Relaxed structures: Tl(0001) on Sc2Si2O7(110) (thortveitite structure)

The metal film is strained to fit the substrate, and the learned potential PET-MAD placed it. DFT then relaxed the substrate's upper half and the film's two nearest planes, with the rest of the film rigid.

The substrate's slab alone (56 O, 16 Sc and 16 Si atoms), relaxed in r2SCAN+rVV10:
88
Lattice="9.3532 0 0 -1.4363 10.5868 0 0 0 31.3424" pbc="T T F"
O 0.089 0.569 5.5
O 4.765 0.569 5.5
O -0.629 5.862 5.5
O 4.047 5.862 5.5
O 1.782 2.841 5.71
O 6.458 2.841 5.71
O 1.063 8.134 5.71
O 5.74 8.134 5.71
Sc 2.635 4.608 6.15
Sc 7.312 4.608 6.15
Sc 1.917 9.902 6.15
Sc 6.594 9.902 6.15
Si 1.006 1.584 6.372
Si 5.682 1.584 6.372
Si 0.288 6.877 6.372
Si 4.964 6.877 6.372
O 2.092 0.571 7.137
O 6.769 0.571 7.137
O 1.374 5.864 7.137
O 6.051 5.864 7.137
O 0.073 2.179 7.575
O 4.749 2.179 7.575
O -0.645 7.473 7.575
O 4.031 7.473 7.575
O 3.24 4.307 8.031
O 7.917 4.307 8.031
O 2.522 9.6 8.031
O 7.199 9.6 8.031
Si 4.132 3.122 8.72
Si 8.808 3.122 8.72
Si 3.414 8.415 8.72
Si 8.09 8.415 8.72
Sc 2.526 0.227 9.165
Sc 7.203 0.227 9.165
Sc 1.808 5.521 9.165
Sc 6.485 5.521 9.165
O 3.183 2.132 9.595
O 7.86 2.132 9.595
O 0.653 3.803 9.593
O 5.33 3.803 9.593
O 2.465 7.425 9.595
O 7.142 7.425 9.595
O -0.065 9.096 9.593
O 4.612 9.096 9.593
O 1.124 0.99 10.573
O 5.801 0.99 10.573
O 0.406 6.284 10.573
O 5.083 6.284 10.573
O 2.898 4.669 10.755
O 7.575 4.669 10.755
O 2.18 9.962 10.755
O 6.857 9.962 10.755
Sc 1.794 2.896 11.09
Sc 6.471 2.896 11.09
Sc 1.076 8.189 11.09
Sc 5.753 8.189 11.09
Si 0.205 0.041 11.531
Si 4.882 0.041 11.531
Si -0.513 5.334 11.531
Si 4.163 5.334 11.531
O 0.379 4.152 12.224
O 5.056 4.152 12.224
O -0.339 9.446 12.224
O 4.338 9.446 12.224
O 4.345 1.048 12.667
O 9.021 1.048 12.667
O 3.626 6.341 12.667
O 8.303 6.341 12.667
O 2.264 2.578 13.106
O 6.94 2.578 13.106
O 1.545 7.872 13.106
O 6.222 7.872 13.106
Si 3.377 1.593 13.869
Si 8.053 1.593 13.869
Si 2.659 6.886 13.869
Si 7.335 6.886 13.869
Sc 1.017 3.853 14.092
Sc 5.694 3.853 14.092
Sc 0.299 9.147 14.092
Sc 4.975 9.147 14.092
O 2.624 0.313 14.514
O 7.301 0.313 14.514
O 1.906 5.607 14.514
O 6.583 5.607 14.514
O 4.269 2.618 14.755
O 8.945 2.618 14.755
O 3.55 7.911 14.755
O 8.227 7.911 14.755

The strained film alone (36 Tl atoms), relaxed in r2SCAN+rVV10:
36
Lattice="9.3532 0 0 -1.4363 10.5868 0 0 0 31.3424" pbc="T T F"
Tl 3.672 0.162 17.288
Tl 0.395 1.338 17.288
Tl 6.471 2.515 17.288
Tl 3.194 3.691 17.288
Tl -0.084 4.867 17.288
Tl 5.992 6.043 17.288
Tl 2.715 7.22 17.288
Tl -0.562 8.396 17.288
Tl 5.513 9.572 17.288
Tl 7.796 0.839 19.917
Tl 4.518 2.015 19.917
Tl 1.241 3.192 19.917
Tl 7.317 4.368 19.917
Tl 4.039 5.544 19.917
Tl 0.762 6.721 19.917
Tl 6.838 7.897 19.917
Tl 3.561 9.073 19.917
Tl 0.283 10.249 19.917
Tl 3.658 0.141 22.434
Tl 0.381 1.317 22.434
Tl 6.457 2.493 22.434
Tl 3.179 3.67 22.434
Tl -0.098 4.846 22.434
Tl 5.978 6.022 22.434
Tl 2.701 7.199 22.434
Tl -0.577 8.375 22.434
Tl 5.499 9.551 22.434
Tl 7.709 0.925 25.192
Tl 4.431 2.101 25.192
Tl 1.154 3.278 25.192
Tl 7.23 4.454 25.192
Tl 3.953 5.63 25.192
Tl 0.675 6.807 25.192
Tl 6.751 7.983 25.192
Tl 3.474 9.159 25.192
Tl 0.197 10.336 25.192
